Relaxed point defects in Y3NaC2 (P63/mmc)

Each is one defect in a periodic cell, named by the atoms that it adds and removes. Nearby atoms may have rearranged, and its site needn't be the most stable one. Unless it was free, the lattice is the bulk crystal's, which may come from another functional.

O in place of one C atom (C27Na14OY42), relaxed in r2SCAN:
84
Lattice="9.0895 -3.1487 0 -1.8179 9.446 0 -3.6358 6.2974 25.2346" pbc="T T T"
C 7.271 -2.098 1.587
C 1.817 1.051 1.587
C 5.453 1.051 1.587
C -0.001 4.2 1.588
C 3.635 4.2 1.588
C 7.271 4.2 1.587
C 1.817 7.349 1.588
Y 5.453 -1.048 2.719
Y -0.001 2.1 2.719
Y 3.634 2.101 2.719
Y 7.27 2.101 2.719
Y 1.817 5.249 2.719
Y 5.453 5.25 2.719
Y -0.001 8.398 2.719
Na 7.271 0.001 6.335
Na 1.817 3.149 6.335
Na 5.453 3.15 6.336
Na -0.002 6.296 6.333
Na 3.638 6.298 6.333
Na -1.818 9.447 6.335
Na 1.817 9.449 6.333
Y 0.001 2.098 9.909
Y 3.64 2.09 9.897
Y 1.818 5.246 9.893
Y 5.446 5.247 9.897
Y -1.812 5.254 9.896
Y 0.001 8.396 9.893
Y 3.637 8.395 9.893
C 1.819 7.346 11.037
C 5.479 1.046 11.058
C -0.001 4.192 11.074
C 3.623 4.177 11.059
C 5.46 7.346 11.074
C -1.828 7.368 11.058
C -0.003 10.499 11.074
Y 7.221 0.029 12.588
Y 5.455 3.147 12.626
Y 1.871 3.176 12.589
Y 0.011 6.275 12.624
Y 3.649 6.315 12.624
Y -1.817 9.385 12.589
Y 1.796 9.446 12.624
C 3.594 2.101 14.237
C -1.798 5.206 14.237
C 1.779 5.214 14.234
C 5.48 5.282 14.237
C -0.006 8.445 14.234
C 3.685 8.376 14.234
O -1.815 11.543 14.261
Y 5.466 7.345 15.35
Y -0.004 4.188 15.35
Y 3.635 4.21 15.378
Y -1.804 7.34 15.378
Y 1.819 7.345 15.365
Y -0.003 10.503 15.351
Y 3.627 10.485 15.378
Na 5.454 3.148 18.907
Na 0.003 6.295 18.883
Na 3.637 6.301 18.883
Na 1.814 9.445 18.883
Na -1.819 9.469 18.857
Na -3.616 12.584 18.856
Na -0.019 12.582 18.857
Y 3.633 4.199 22.491
Y -1.819 7.349 22.491
Y 1.817 7.348 22.493
Y -3.636 10.498 22.492
Y -0.002 10.497 22.492
Y 3.635 10.496 22.491
Y -1.818 13.645 22.492
C 1.817 5.249 23.624
C -3.637 8.398 23.622
C -0.002 8.398 23.624
C 3.635 8.398 23.624
C -1.819 11.547 23.625
C 1.816 11.547 23.622
C -3.637 14.695 23.623
Y 5.453 3.15 25.222
Y -0.001 6.299 25.223
Y 3.635 6.299 25.222
Y -1.819 9.447 25.223
Y 1.817 9.448 25.223
Y -3.637 12.597 25.223
Y -0.001 12.596 25.223
